Relaxed structures: CaLa on amorphous SiO2

The learned potential PET-MAD made the oxide and the electrode by melting and quenching. DFT then relaxed the atoms toward forces of 0.1 eV/Å.

A periodic stack of oxide and electrode (Ca15La15O68Si34), relaxed in r2SCAN:
132
Lattice="10.5 0 0 0 10.5 0 0 0 26.8794" pbc="T T T"
O 4.905 1.807 0.178
Si 9.486 7.899 0.922
O 8.019 8.608 1.002
Si 6.503 9.143 1.184
O 2.989 0.56 1.277
O 10.49 8.933 1.624
Si 5.502 1.61 1.667
O 9.742 6.489 1.72
O 6.295 0.192 1.766
O 6.189 3.004 2.234
O 5.825 8.047 2.152
O 0.849 0.737 2.367
O 1.795 6.225 2.677
Si 2.426 1.12 2.753
O 4.237 1.933 2.812
Si 10.461 10.004 2.798
O 3.957 4.635 2.948
Si 0.199 5.998 2.952
O 8.946 10.455 3.242
Si 4.945 3.409 3.268
O 0.028 4.424 3.276
O 1.896 2.527 3.516
Si 3.034 5.811 3.655
Si 5.538 7.622 3.654
O 4.033 7.079 3.804
O 2.964 0.037 3.883
Si 0.505 3.14 4.145
O 0.608 9.385 4.15
O 9.632 2.258 4.219
O 6.583 6.543 4.305
O 10.233 6.834 4.262
Si 8.79 0.925 4.542
O 5.749 8.959 4.561
O 5.446 3.515 4.773
O 7.212 1.106 4.886
O 2.429 5.406 5.089
Si 3.242 0.019 5.463
O 4.474 1.09 5.703
O 0.871 3.449 5.717
Si 0.415 9.805 5.686
O 9.573 0.226 5.822
Si 10.07 7.02 5.849
Si 7.017 6.481 5.886
Si 6.078 1.084 6.063
Si 5.395 8.874 6.143
O 1.732 0.211 6.167
O 8.477 7.102 6.159
O 3.798 9.153 6.185
Si 5.722 3.884 6.345
O 6.975 4.946 6.362
O 0.222 8.399 6.444
Si 1.653 4.797 6.472
O 0.265 5.822 6.669
O 5.964 7.471 6.71
O 6.245 10.121 6.84
O 6.372 2.436 6.926
O 4.526 4.36 7.199
Ca 0.966 2.11 7.891
Ca 7.472 9.341 8.843
Ca 7.737 2.79 8.894
Ca 3.609 4.772 9.111
Ca 10.438 5.727 9.183
Ca 3.952 1.078 10.619
Ca 0.449 9.561 10.634
Ca 4.517 7.98 11.558
La 0.083 2.762 11.661
La 8.262 7.442 11.809
La 7.491 0.882 11.922
La 7.19 4.28 12.071
La 1.314 6.402 12.778
La 3.602 3.875 12.855
Ca 1.383 10.452 14.171
La 8.352 9.18 14.322
La 9.486 4.892 14.426
La 6.199 6.631 14.48
La 5.137 0.016 14.815
La 8.528 1.895 15.232
La 3.174 6.832 15.281
La 5.665 3.726 15.663
Ca 1.849 3.265 16.207
La 10.202 7.534 16.161
Ca 6.604 8.122 17.718
Ca 8.67 4.724 17.945
La 9.401 0.327 18.166
Ca 2.34 9.897 18.318
Ca 5.868 1.309 18.522
Si 9.669 7.876 18.791
Ca 1.829 6.429 18.865
O 7.282 10.312 19.456
O 0.761 0.489 19.675
O 2.252 8.491 20.054
O 6.88 7.819 20.185
O 9.31 8.814 20.262
Si 7.769 9.213 20.525
O 2.952 6.217 20.892
O 5.482 5.634 21.037
Si 0.806 0.884 21.21
O 1.206 2.475 21.273
Si 5.894 7.19 21.307
Si 3.001 7.86 21.274
O 4.602 8.17 21.312
O 3.492 3.784 21.568
Si 4.033 5.285 21.691
O 7.475 9.59 22.084
O 9.971 0.605 22.194
O 1.748 0.071 22.344
Si 2.063 3.395 22.258
O 1.204 4.735 22.671
O 6.574 7.27 22.768
O 2.513 7.875 22.836
O 4.075 5.812 23.235
Si 0.458 0.01 23.391
Si 7.042 8.704 23.37
O 2.442 2.653 23.639
Si 3.17 6.939 24.001
O 0.167 9.056 24.047
O 10.085 6.351 24.091
O 5.843 9.48 24.136
Si 0.803 5.26 24.174
O 8.236 8.342 24.383
O 0.546 1.118 24.602
Si 9.75 7.857 24.667
O 2.033 6.119 24.811
Si 1.44 2.449 24.894
O 0.598 3.865 25.037
O 4.007 7.834 25.049
Si 4.813 9.206 25.356
O 3.75 10.415 25.621
O 2.379 2.161 26.178
O 9.911 7.727 26.266
Si 3.465 1.09 26.709
O 5.717 9.053 26.676
